Relaxed structures from a DFT study of interstitial O near the interface of amorphous HfO2 on amorphous SiO2

They can include metastable forms and reference structures, such as a clean host or a free molecule. Learned potentials proposed many of the starting structures, and made any amorphous part.

A periodic cell (Hf80O301Si70), relaxed in HSE06:
451
Lattice="11 11 0 -11 11 0 0 0 24.3671" pbc="T T T"
Hf -2.936 7.325 0.122
O -3.984 14.657 0.069
O 7.055 14.667 0.061
Hf -7.611 10.79 0.236
Si 7.98 13.33 0.176
Si -2.971 13.389 0.179
Hf -3.012 18.36 0.163
O 0.781 8.662 0.294
Hf 3.173 10.743 0.257
O 1.24 3.271 0.566
O 1.158 14.373 0.595
O 0.926 19.817 0.728
Hf -6.635 7.619 0.944
Hf 4.303 7.619 0.878
O 6.998 12.224 0.914
O -3.884 12.251 0.949
O -1.707 2.733 1.081
Hf -0.22 10.204 1.096
O -1.67 13.841 1.073
Hf -0.438 4.524 1.152
O -4.709 8.036 1.198
O 6.199 8.018 1.238
Hf -0.434 15.706 1.151
O -1.941 8.731 1.344
O 1.476 11.271 1.315
O -9.248 11.355 1.325
O -2.045 19.662 1.444
O -2.298 5.821 1.477
Hf -3.682 10.097 1.458
Hf 7.255 10.066 1.514
O -2.324 16.817 1.501
Hf -0.094 21.546 1.511
O 3.315 9.252 1.864
O -7.424 9.36 1.865
O -1.81 11.173 1.947
O -6.896 11.945 1.851
O 3.904 11.854 1.865
O 8.988 11.116 2.003
Hf -8.603 13.203 2.038
Hf 2.243 13.204 2.084
O 0.62 5.84 2.243
O 0.592 17.002 2.271
O 4.252 14.322 2.427
O 3.458 6.695 2.462
O -6.796 14.412 2.522
O 3.409 17.749 2.483
Hf 5.65 12.902 2.685
Hf -5.27 12.972 2.715
O 0.234 9.04 2.834
O -5.084 10.826 2.931
O 5.759 10.752 2.913
O 7.346 13.983 2.943
O 0.085 1.254 2.959
O -3.538 14.016 3.011
Hf -1.812 1.859 3.131
Hf -1.688 12.908 3.087
O 0.325 12.858 3.082
O 0.16 20.198 3.059
O -1.222 4.089 3.199
Hf -3.164 4.95 3.173
Hf 1.651 7.592 3.206
O -3.401 9.148 3.25
O 1.95 14.894 3.231
O -1.132 15.172 3.237
Hf 1.606 18.707 3.212
O 1.441 3.42 3.343
Hf -3.061 15.989 3.267
Hf -1.625 8.265 3.381
O 7.508 9.162 3.36
Hf -1.688 19.326 3.441
Hf -7.221 10.517 3.501
Hf 3.645 10.458 3.495
O -5.077 5.465 3.588
Hf 3.835 15.989 3.59
Hf 4.052 5.125 3.697
O -4.982 16.514 3.659
O -8.412 12.08 3.882
O 2.556 12.081 3.948
Hf 0.361 4.965 4.283
O -2.667 6.653 4.269
O -2.753 11.582 4.325
Hf 0.442 16.054 4.287
O -0.078 7.088 4.387
O -8.232 8.852 4.424
O 8.122 11.595 4.38
O -2.646 17.701 4.362
O -0.084 18.146 4.412
O 2.711 8.748 4.464
O 2.188 5.945 4.555
O -5.647 12.718 4.616
O 5.364 12.657 4.639
O 2.183 17.092 4.651
Hf -4.272 10.08 4.823
Hf 1.1 1.943 4.947
Hf 6.6 10.138 4.869
Hf 1.096 12.922 5.077
O -1.029 2.302 5.155
O -6.26 10.191 5.201
O 4.606 10.177 5.211
O -1.023 13.298 5.223
O 3.864 3.886 5.303
O -1.717 9.059 5.276
O 3.925 14.921 5.33
O -3.375 4.408 5.386
O -4.84 8.176 5.399
O -1.711 20.108 5.354
O 6.113 8.195 5.471
O -3.324 15.46 5.463
Hf -4.493 6.215 5.588
O 4.48 6.287 5.56
O 4.475 17.328 5.591
O 0.285 11.148 5.745
O -10.721 11.161 5.696
O 1.298 14.856 5.707
Hf -4.444 17.255 5.726
O 1.254 3.852 5.767
O -0.838 5.268 5.977
O -0.779 16.31 6.009
Hf -6.87 8.389 6.112
Hf 4.087 8.368 6.132
Hf 9.186 11.311 6.081
Hf -1.815 11.387 6.098
Hf -1.2 7.263 6.187
Hf -1.148 18.307 6.228
Hf -6.57 13.206 6.329
Hf 4.459 13.212 6.339
Hf -1.951 3.606 6.538
Hf 2.717 5.137 6.558
O -8.589 12.639 6.595
Hf -1.875 14.644 6.585
Hf 2.782 16.186 6.576
O 7.282 10.641 6.708
O -3.699 10.688 6.663
O 2.453 12.648 6.657
O -2.983 6.74 7.015
O 0.415 8.004 7.125
O 8.368 12.819 7.149
O -2.93 17.806 7.076
O 0.483 19.052 7.139
O -2.643 12.874 7.169
Hf 0.835 21.091 7.242
O -8.215 9.722 7.323
Hf 0.768 10.033 7.315
O 3.115 7.005 7.409
O 2.728 9.696 7.374
O -6.112 11.573 7.519
O 4.877 11.56 7.538
O 3.185 18.028 7.478
O -5.107 13.902 7.572
O 5.917 13.88 7.604
O -1.242 10.343 7.786
O 9.813 10.326 7.776
O 3.413 3.688 7.912
O 5.048 8.736 7.893
O -5.911 8.755 7.872
O 3.426 14.701 7.943
O 0.008 3.037 8.004
O 1.237 5.492 8.012
O 0.042 14.076 7.985
O 1.27 16.516 8.004
O -5.204 5.751 8.125
O -5.149 16.79 8.059
Hf -4.247 12.007 8.225
Hf 6.761 11.973 8.234
O -2.195 4.258 8.44
Hf 1.825 2.248 8.485
Hf 1.845 13.246 8.529
O -2.171 15.267 8.496
O -10.097 11.458 8.709
O 0.856 11.483 8.722
Hf 1.672 7.394 8.779
Hf 1.68 18.413 8.792
Hf -3.229 6.021 8.921
Hf -6.97 10.34 8.927
Hf 4.013 10.33 8.945
Hf -3.193 17.049 8.96
Hf -0.194 4.621 9.217
Hf -5.886 15.018 9.214
Hf 5.109 15.009 9.249
Hf -0.149 15.644 9.24
O -1.186 17.51 9.239
O -1.23 6.487 9.261
Hf -6.104 7.365 9.308
Hf 4.909 7.371 9.345
O 0.423 8.942 9.533
O -7.662 12.279 9.486
O 3.328 12.26 9.522
O -7.812 8.502 9.648
O 6.08 10.437 9.588
O -4.899 10.457 9.573
O -2.57 12.149 9.648
O 0.431 19.939 9.599
O 3.185 8.465 9.663
Hf 10.099 10.804 9.743
O 8.423 12.106 9.65
O -4.069 7.599 9.785
O 6.937 7.611 9.805
Hf -0.939 10.848 9.759
O 3.804 5.781 9.9
O -5.023 13.221 10.02
O 3.794 16.795 9.956
O 5.96 13.195 10.061
O -4.105 4.606 10.183
O -4.128 15.639 10.175
O 1.385 3.545 10.263
O 1.396 14.539 10.291
O 1.075 6.278 10.485
O 1.072 17.253 10.478
O -1.94 9.278 10.641
Hf -3.015 13.935 10.575
Hf 7.966 13.888 10.593
O 9.068 9.271 10.663
O -1.171 3.692 10.873
Hf -0.596 7.685 10.874
O -1.144 14.708 10.893
Hf -0.588 18.671 10.887
Hf -3.956 9.349 10.975
Hf 7.056 9.358 10.99
O -7.008 14.641 10.985
O 3.991 14.633 11.023
O -0.178 0.915 11.153
O -7.098 10.588 11.243
O -0.195 11.92 11.188
O -5.878 8.337 11.273
O 5.125 8.33 11.295
O 3.89 10.573 11.278
Hf 2.6 5.067 11.436
Hf -6.812 12.67 11.371
Hf 4.199 12.658 11.402
Hf 2.609 16.075 11.46
O -2.05 17.621 11.844
Hf 0.275 2.634 11.878
O -2.008 6.657 11.914
Hf 0.285 13.631 11.921
Si -6.823 9.308 12.185
Si 4.185 9.296 12.219
O -3.66 10.877 12.159
O 7.333 10.882 12.173
O -8.629 12.897 12.332
O 2.376 12.893 12.364
O -3.145 13.429 12.427
O 7.845 13.423 12.455
O 0.352 7.955 12.555
O 0.369 18.806 12.573
O 1.039 4.371 12.944
O -5.564 12.562 12.874
O 5.43 12.55 12.919
O 3.507 5.88 13.002
O -3.747 8.205 12.975
O 7.27 8.195 12.957
O -8.097 8.717 12.979
O 2.943 8.687 13.049
Si -4.005 12.183 13.03
O 1.018 15.364 13.009
O 3.502 16.92 13.012
Si 6.993 12.176 13.062
Si -2.593 7.079 13.332
Si -2.616 18.018 13.278
O -5.797 9.735 13.399
O 5.223 9.724 13.423
O 0.325 1.968 13.771
Si -9.165 12.442 13.827
O 0.344 12.94 13.81
Si 1.858 12.427 13.863
O -9.105 10.866 13.95
O 1.961 10.852 13.994
Si 0.061 7.646 14.1
Si -4.83 8.686 14.145
Si 6.187 8.651 14.137
O -3.301 16.81 14.092
Si 0.051 18.576 14.125
O -3.26 5.893 14.192
O -1.338 4.182 14.258
O -1.537 7.842 14.3
Si -8.744 9.369 14.33
O -1.556 18.747 14.265
Si 0.257 4.59 14.398
Si 4.349 6.023 14.366
O -5.636 7.334 14.45
O 5.392 7.285 14.385
Si 2.308 9.357 14.396
O -1.341 15.168 14.373
Si 4.332 17.064 14.381
Si 0.259 15.565 14.477
O 0.43 6.174 14.604
O -3.582 11.93 14.57
O 7.44 11.902 14.589
O -5.93 15.586 14.616
O 5.095 15.646 14.605
O 0.439 17.145 14.722
O 0.974 8.658 14.95
O -8.199 13.132 14.896
O 2.83 13.112 14.933
O 0.931 19.667 14.908
Si -2.56 4.789 15.156
Si -2.62 15.798 15.167
O -3.926 9.408 15.277
O 7.075 9.358 15.286
O -7.658 9.342 15.515
O 3.371 9.335 15.609
Si -3.27 10.863 15.717
O 3.456 17.29 15.743
O -3.751 3.856 15.766
O 0.736 3.928 15.791
O 3.539 6.311 15.756
Si 7.628 10.839 15.764
O -3.777 14.82 15.774
O 0.747 14.889 15.861
Si -5.399 14.878 15.981
Si 5.632 14.948 15.969
O -1.696 10.951 16.135
O 9.151 10.918 16.334
O -6.062 13.421 16.281
O 4.998 13.485 16.261
O -1.801 5.448 16.42
Si -7.622 12.992 16.394
Si 3.467 12.999 16.408
O -1.996 16.637 16.399
O 0.255 1.495 16.829
O -7.959 11.521 16.943
O 0.4 12.421 16.853
Si -7.616 9.959 16.999
O 6.707 11.24 17.021
O 3.242 11.527 17.002
Si 0.881 2.99 17.094
Si 3.359 9.936 17.105
O -3.981 11.259 17.104
Si 0.969 13.937 17.141
Si 4.304 6.214 17.191
O -5.946 15.769 17.235
O 5.066 15.846 17.214
Si 4.146 17.19 17.211
O 2.481 2.937 17.358
O 5.545 7.238 17.38
Si -0.928 11.646 17.392
O 2.57 13.931 17.383
O -5.813 7.384 17.532
O -6.13 9.915 17.512
Si 9.977 11.724 17.479
O 4.749 9.673 17.82
Si -2.097 5.778 17.965
O -3.494 6.513 18.041
O -8.537 9.075 17.978
O 2.306 9.129 18.031
Si -1.989 16.761 17.999
O -1.89 1.893 18.22
Si 6.139 10.33 18.205
Si -4.776 10.366 18.163
O -1.76 12.784 18.222
O 3.228 6.588 18.332
O 3.014 17.433 18.346
O 0.149 3.523 18.448
O -0.945 6.736 18.534
O 7.07 9.053 18.537
O -0.622 10.509 18.508
O 0.251 14.426 18.512
O -0.655 17.513 18.507
O -3.208 17.601 18.54
Si -4.6 7.494 18.591
Si 6.528 7.529 18.63
O -4.014 8.999 18.578
O -2.195 15.309 18.648
O 10.401 10.706 18.668
O -2.264 4.429 18.824
Si -1.248 14.088 19.044
Si 2.642 18.868 19.047
Si -1.316 3.161 19.064
Si 2.598 7.902 19.066
O 5.966 11.241 19.504
O -5.032 11.253 19.47
O 1.235 7.444 19.735
O 1.269 18.684 19.815
Si -0.336 7.267 19.921
Si -0.268 18.264 19.882
O -5.027 7.053 20.095
O 5.852 7.185 20.054
Si 9.901 10.23 20.138
Si -1.061 10.279 20.052
O -7.257 8.341 20.15
O -1.109 19.62 20.158
O 3.588 8.411 20.251
O -2.573 10.758 20.344
O -0.96 8.7 20.358
O 8.412 10.757 20.46
Si -3.966 11.505 20.639
O -1.327 2.863 20.669
Si 7.002 11.493 20.698
O -1.345 13.922 20.663
O -3.785 13.088 20.781
O 7.201 13.078 20.798
O -0.11 11.214 20.987
O -0.611 6.148 21.066
Si -6.215 7.531 21.091
Si 4.692 7.582 21.095
O -0.49 17.242 21.122
O -0.114 21.854 21.268
Si -2.64 2.828 21.627
Si -2.656 13.878 21.615
O 3.942 6.276 21.682
O 3.969 17.292 21.724
O -3.19 4.296 21.987
O -4.613 10.95 21.995
O 6.303 10.966 22.041
O -3.24 15.328 22.001
O 1.464 9.434 22.133
O -5.55 8.492 22.23
O 5.389 8.486 22.261
Si 0.41 11.57 22.46
O 1.018 1.859 22.605
O 0.899 13.113 22.57
Si -0.37 6.311 22.661
O 1.91 10.706 22.669
Si -10.556 11.329 22.699
O -5.834 15.215 22.684
O 5.212 15.218 22.676
Si -0.38 17.661 22.683
O 0.971 18.604 22.738
O 2.576 4.119 22.752
O 1.169 6.905 22.764
O 2.61 15.186 22.833
Si 3.851 5.153 22.857
Si 3.918 16.17 22.903
Si -4.812 9.722 22.985
Si 6.06 9.744 23.033
O -9.238 10.307 23.026
O 8.535 13.015 23.036
O -2.434 13.081 23.031
Si -4.292 4.604 23.136
O -1.657 18.495 23.136
O -1.447 7.346 23.227
Si -4.347 15.613 23.159
Si 1.616 8.31 23.364
Si 1.988 2.809 23.503
O -4.185 6.142 23.524
O -0.459 5.005 23.61
O -0.496 11.038 23.646
Si 1.917 13.915 23.553
O -4.267 17.134 23.601
O -0.273 16.407 23.703
Si 1.616 19.726 23.659
O 3.148 8.598 23.803
O -3.441 9.323 23.75
O 7.421 9.359 23.831
O -7.776 8.625 23.884
O 10.505 11.064 23.952
O -7.852 12.846 24.109
O 2.955 12.833 24.178
O 3.89 5.94 24.26
O -5.663 10.294 24.256
O 5.123 10.259 24.261
O 4.008 16.941 24.308

A periodic cell (Hf80O301Si70, charge -1, net moment 1 μB), relaxed in HSE06:
451
Lattice="11 11 0 -11 11 0 0 0 24.3671" pbc="T T T"
O 7.106 14.735 0.029
Hf -2.992 18.359 0.014
Hf -2.979 7.4 0.135
O -3.88 14.906 0.052
Si -3.067 13.45 0.157
Si 8.086 13.454 0.194
Hf -7.752 10.755 0.277
Hf 3.374 10.646 0.384
O 0.831 19.61 0.413
O 1.219 14.324 0.513
O 1.184 3.336 0.575
O 0.653 8.825 0.575
Hf -6.704 7.592 0.902
O 7.127 12.311 0.896
O -4.089 12.376 0.875
Hf 4.507 7.305 0.995
O -1.717 13.84 0.991
O -1.648 2.892 1.14
O 1.618 11.48 1.125
Hf -0.354 15.638 1.066
Hf -0.39 4.727 1.197
O -4.807 7.995 1.189
O -2.065 16.961 1.185
Hf -0.201 21.183 1.17
O -9.514 11.263 1.318
O -2.025 19.819 1.254
O 6.415 6.68 1.413
O -2.063 8.749 1.42
Hf -0.167 10.577 1.404
O -2.287 5.875 1.513
Hf -3.747 10.145 1.479
Hf 7.43 10.315 1.592
O 4.682 9.315 1.735
O -7.615 9.286 1.854
O -2.069 11.245 1.899
O -7.101 11.87 1.895
O 4.113 11.865 1.919
O 9.219 11.248 1.956
Hf 2.373 13.175 1.987
Hf -8.774 13.178 2.092
O 2.652 9.441 2.152
O 0.628 6.026 2.323
O 0.662 16.875 2.269
O -6.86 14.315 2.437
O 3.416 6.712 2.496
O 4.163 14.436 2.538
Hf -3.492 16.149 2.484
O 3.416 17.715 2.493
Hf -5.372 12.957 2.711
Hf 5.692 13.051 2.789
O -3.722 14.129 2.828
O -5.227 10.822 2.903
O 0.043 12.301 2.937
O 0.11 19.979 2.867
O 0.12 9.245 3.02
O 7.457 14.031 3.037
O -1.289 15.198 3.035
O 0.305 1.812 3.076
O 6.121 11.024 3.074
Hf -1.815 13.018 3.076
Hf -1.662 1.969 3.153
Hf -3.077 5.028 3.244
Hf 1.649 7.831 3.248
O 7.489 9.047 3.163
Hf 1.589 18.56 3.244
O -1.138 4.221 3.28
O -3.495 9.223 3.315
O 1.433 14.424 3.326
Hf -1.738 19.099 3.299
O 1.828 3.788 3.369
Hf -1.696 8.357 3.404
Hf 3.862 10.449 3.513
Hf -7.369 10.469 3.503
O -5.014 5.51 3.638
O -5.202 16.267 3.624
Hf 3.762 4.95 3.666
Hf 4.004 16.133 3.712
O 2.586 12.001 3.862
O -2.882 17.433 3.927
O -8.446 12.091 3.965
Hf 0.247 15.919 4.25
O -2.686 6.739 4.328
O -2.883 11.694 4.335
Hf 0.413 5.154 4.35
O -0.099 7.235 4.448
O 8.398 11.515 4.358
O -0.195 18.039 4.387
O -8.33 8.783 4.461
O 2.836 8.791 4.584
O 2.106 16.963 4.583
O 2.187 6.101 4.683
O -5.619 12.702 4.672
O 5.31 12.851 4.675
Hf -4.393 10.196 4.831
Hf 6.85 9.973 4.891
Hf 1.103 12.954 4.889
Hf 1.138 2.068 5.047
O -1.035 13.413 5.101
O -1.015 2.411 5.247
O -6.389 10.2 5.196
O 4.858 10.154 5.214
O -1.925 19.845 5.189
O -1.769 9.169 5.314
O 3.805 14.929 5.332
O 3.83 3.873 5.374
O 6.204 8.111 5.439
O -4.887 8.244 5.437
Hf -4.447 17.081 5.423
O -3.339 4.512 5.454
O 4.468 17.334 5.541
O 4.505 6.264 5.622
O 0.258 11.198 5.646
Hf -4.456 6.311 5.681
O -10.726 11.254 5.697
O 1.242 3.954 5.809
O 1.198 14.856 5.759
O -3.581 15.331 5.856
O -0.812 5.424 6.047
Hf -1.816 11.348 6.026
O -0.916 16.282 5.961
Hf 4.224 8.342 6.147
Hf -6.914 8.396 6.129
Hf 9.202 11.54 6.167
Hf -1.174 7.422 6.25
Hf -1.164 18.275 6.257
Hf -6.534 13.213 6.381
Hf 4.389 13.255 6.378
Hf -1.889 3.752 6.587
Hf 2.78 5.21 6.634
O 2.382 12.643 6.601
Hf -1.959 14.615 6.612
Hf 2.635 16.166 6.551
O -3.722 10.682 6.676
O 7.359 10.734 6.7
O -8.567 12.678 6.666
O -2.974 17.751 6.981
O -2.963 6.852 7.073
O 0.483 8.118 7.146
O 0.443 19.112 7.109
Hf 0.871 10.157 7.194
O -2.586 12.8 7.181
O 8.313 12.991 7.185
Hf 0.827 21.145 7.229
O -8.239 9.733 7.36
O 2.799 9.735 7.37
O 3.076 18.035 7.392
O 3.206 7.05 7.51
O -6.121 11.542 7.537
O 4.89 11.593 7.527
O 5.859 13.942 7.616
O -1.167 10.331 7.729
O 9.811 10.361 7.74
O -5.11 13.843 7.694
O -5.95 8.73 7.891
O 5.111 8.772 7.937
O 3.372 14.722 7.93
O 0.038 3.109 8.036
O 3.416 3.721 7.988
O 1.263 5.572 8.044
O 1.168 16.557 7.997
O -5.176 5.811 8.102
O 0.02 14.078 8.061
O 5.751 5.758 8.244
Hf -4.225 11.971 8.241
Hf 6.734 12.045 8.246
Hf 1.847 2.289 8.549
O -2.164 4.323 8.503
Hf 1.819 13.271 8.498
O -2.179 15.256 8.543
O -10.121 11.503 8.705
O 0.893 11.48 8.689
Hf 1.683 7.475 8.803
Hf 1.648 18.448 8.774
Hf 4.032 10.347 8.944
Hf -3.256 17.027 8.873
Hf -3.211 6.074 8.957
Hf -6.984 10.353 8.954
Hf 5.102 15.053 9.239
O -1.236 17.534 9.239
Hf -0.16 4.692 9.265
O -1.213 6.556 9.261
Hf -5.893 15.018 9.311
Hf -0.197 15.657 9.274
Hf -6.101 7.387 9.357
Hf 4.902 7.369 9.358
O -7.668 12.281 9.535
O 3.338 12.295 9.503
O 0.425 8.975 9.626
O -4.92 10.438 9.585
O 6.115 10.493 9.596
O 8.443 12.157 9.641
O 0.415 19.97 9.578
O -7.825 8.491 9.659
O 3.189 8.521 9.694
Hf -0.9 10.808 9.707
Hf 10.097 10.836 9.738
O -2.585 12.11 9.657
O -4.075 7.62 9.832
O 6.955 7.603 9.805
O 3.791 16.798 9.92
O 3.762 5.815 9.993
O 5.979 13.234 10.048
O -5.043 13.196 10.138
O -4.119 4.642 10.185
O -4.101 15.61 10.216
O 1.39 3.575 10.313
O 1.398 14.567 10.294
O 1.049 6.3 10.502
O 1.061 17.291 10.484
O -1.948 9.291 10.649
O 9.066 9.299 10.647
Hf -3.022 13.912 10.598
Hf 7.984 13.928 10.601
O -1.156 3.726 10.909
Hf -0.587 7.707 10.907
O -1.153 14.7 10.928
Hf -0.608 18.693 10.884
Hf -3.947 9.374 10.996
Hf 7.056 9.364 10.975
O 3.997 14.659 11.016
O -0.17 11.915 11.121
O -7.027 14.645 11.066
O -0.186 0.94 11.156
O -5.887 8.342 11.306
O 5.143 8.351 11.298
O -7.105 10.59 11.29
O 3.915 10.6 11.268
Hf -6.787 12.673 11.427
Hf 4.207 12.681 11.379
Hf 2.59 16.075 11.447
Hf 2.585 5.097 11.465
Hf 0.28 2.644 11.918
O -2.016 6.641 11.896
Hf 0.288 13.614 11.886
O -2.009 17.654 11.915
Si -6.821 9.31 12.226
Si 4.19 9.318 12.205
O -3.688 10.898 12.178
O 7.35 10.867 12.198
O 2.385 12.884 12.335
O -8.64 12.879 12.374
O -3.154 13.438 12.466
O 7.868 13.412 12.455
O 0.357 7.911 12.598
O 0.342 18.927 12.577
O 5.444 12.564 12.896
O 1.006 4.386 13.008
O 3.495 5.941 12.999
O -3.726 8.213 12.963
O 7.264 8.203 12.992
O -8.071 8.701 13.043
O 2.928 8.708 13.004
O -5.574 12.564 12.964
O 1.054 15.346 12.965
O 3.492 16.889 13.021
Si -4.007 12.195 13.07
Si 7 12.172 13.067
Si -2.599 7.055 13.314
Si -2.598 18.059 13.333
O -5.787 9.733 13.434
O 5.212 9.736 13.426
O 0.318 1.961 13.806
Si 1.861 12.432 13.832
O 0.34 12.923 13.774
Si -9.182 12.404 13.859
O -9.155 10.824 13.981
O 1.975 10.863 13.992
O -3.292 5.849 14.127
Si 0.054 7.64 14.143
Si -4.819 8.659 14.136
Si 0.054 18.606 14.12
Si 6.174 8.674 14.156
O -1.335 15.135 14.231
O -3.269 16.848 14.156
O -1.554 7.804 14.306
O -1.545 18.798 14.324
O -1.336 4.2 14.406
Si 4.333 6.056 14.358
O -5.612 7.29 14.374
O 5.375 7.313 14.448
Si -8.726 9.352 14.389
Si 2.309 9.36 14.367
Si 0.255 15.553 14.406
Si 4.354 17.023 14.369
Si 0.26 4.609 14.471
O -3.527 11.902 14.587
O 7.397 11.911 14.619
O -5.922 15.626 14.569
O 5.08 15.586 14.61
O 0.42 17.134 14.627
O 0.427 6.189 14.702
O -8.19 13.035 14.942
O 2.811 13.156 14.894
O 0.97 8.685 14.951
O 0.98 19.605 14.973
Si -2.577 15.731 15.107
Si -2.622 4.819 15.188
O -3.929 9.359 15.286
O 7.058 9.382 15.311
O 3.411 9.312 15.544
O -7.638 9.379 15.58
O 3.437 6.271 15.705
O -3.774 14.804 15.712
O -3.766 3.804 15.753
O 0.787 3.948 15.848
Si -3.342 10.83 15.751
Si 7.701 10.836 15.765
O 0.723 14.885 15.8
O 3.571 17.308 15.777
Si -5.386 14.917 15.926
Si 5.616 14.858 15.963
O 9.284 10.897 16.16
O -6.006 13.452 16.226
O -1.814 10.875 16.307
O 4.958 13.402 16.264
O -2.05 5.653 16.448
Si -7.532 12.969 16.408
Si 3.397 12.978 16.384
O -1.834 16.371 16.385
O 0.409 1.459 16.732
O 0.292 12.442 16.831
O 3.073 11.499 16.912
Si 3.39 9.934 17.031
O -4.247 11.24 17.019
Si 0.983 2.955 17.097
Si -7.603 9.925 17.093
O -7.722 11.518 17.066
Si 0.898 13.946 17.097
Si 4.118 6.156 17.171
O 6.976 11.203 17.158
O 5.084 15.734 17.232
O -5.961 15.811 17.171
Si 4.378 17.197 17.187
O -5.35 7.188 17.334
Si 10.138 11.639 17.33
O 2.58 2.928 17.364
O 2.498 13.91 17.361
O 5.164 7.344 17.5
Si -0.983 11.656 17.468
O 4.815 9.891 17.699
O -6.192 9.619 17.759
O 2.401 9.044 17.94
Si -2.138 16.676 17.929
O -8.643 9.107 18.016
O -3.544 17.392 18.026
O -1.729 1.75 18.149
Si -2.016 5.72 18.051
Si -4.811 10.289 18.171
Si 6.236 10.286 18.243
O -1.854 12.813 18.221
O 2.965 6.393 18.283
O 3.356 17.594 18.36
O -0.365 21.559 18.435
O 0.26 3.396 18.483
O -0.679 6.471 18.538
O 7.012 8.895 18.539
O -3.859 9.02 18.483
O 0.163 14.472 18.451
O -0.973 17.625 18.469
Si 6.378 7.411 18.564
Si -4.443 7.516 18.632
O -0.569 10.623 18.642
O -2.198 4.245 18.652
O -3.219 6.527 18.682
O -2.281 15.328 18.791
Si -1.233 3.028 19.012
Si 2.589 7.824 18.993
Si 2.629 18.876 19.044
Si -1.3 14.092 19.058
O -5.004 11.161 19.491
O 6.064 11.072 19.631
O 1.244 18.324 19.56
O 1.242 7.637 19.797
Si -0.316 18.193 19.81
Si -0.29 7.226 19.91
Si 10.122 10.23 19.936
O -5.209 7.27 20.024
O 5.925 6.978 20.061
O 3.702 8.267 20.082
Si -1.045 10.204 20.141
O 8.647 10.826 20.093
O -1.109 8.592 20.196
O -0.916 19.647 20.171
O -7.504 8.424 20.31
O -2.53 10.76 20.46
O -1.331 2.795 20.621
Si 7.244 11.3 20.694
Si -3.957 11.474 20.663
O -3.788 13.066 20.707
O -1.312 13.82 20.667
Si 4.707 7.434 21.031
O -10.924 10.952 21.032
O 7.248 12.874 20.987
O -0.581 17.176 21.04
O -0.495 6.202 21.15
Si -6.341 7.619 21.111
O -0.011 10.839 21.213
Si -2.598 2.79 21.637
O 3.899 6.173 21.637
Si -2.661 13.822 21.574
O 3.957 17.295 21.707
O -3.2 4.257 21.906
O -3.182 15.306 21.89
O 7.022 10.417 22.012
O -4.659 10.99 22.018
O 5.28 8.412 22.187
O -5.617 8.537 22.244
O 1.035 18.57 22.429
O 0.95 1.859 22.633
Si -10.542 11.308 22.552
O 1.2 12.788 22.597
O -5.759 15.179 22.612
O 5.242 15.238 22.636
Si -0.327 17.626 22.58
O 2.598 4.029 22.727
Si -0.325 6.625 22.708
O 1.086 7.469 22.737
Si 0.548 11.283 22.67
O 2.645 15.113 22.738
Si 3.878 5.048 22.811
Si 5.921 9.697 22.917
O -9.228 10.295 22.922
Si 3.914 16.14 22.857
Si -4.911 9.774 23.013
O 1.801 10.193 23.017
O -2.581 13.067 23.015
Si -4.282 15.7 23.009
Si -4.264 4.636 23.079
O 8.719 13.126 23.094
O -1.56 18.526 23.074
O -1.559 7.516 23.171
O -4.18 17.273 23.194
O 4.841 10.731 23.436
Si 1.646 19.658 23.413
Si 1.921 2.801 23.541
O -4.142 6.168 23.464
Si 2.073 13.807 23.528
O -0.139 16.407 23.612
O -0.266 5.366 23.729
Si 1.604 8.647 23.687
O 10.406 10.869 23.664
O -7.791 8.593 23.801
O -3.555 9.375 23.802
O -0.515 11.114 23.838
O 3.939 5.787 24.233
O 3.165 8.494 24.153
O -7.982 12.798 24.183
O 6.769 9.149 24.251
O -5.808 10.331 24.253
O 3.214 12.968 24.3
O 3.967 16.906 24.274
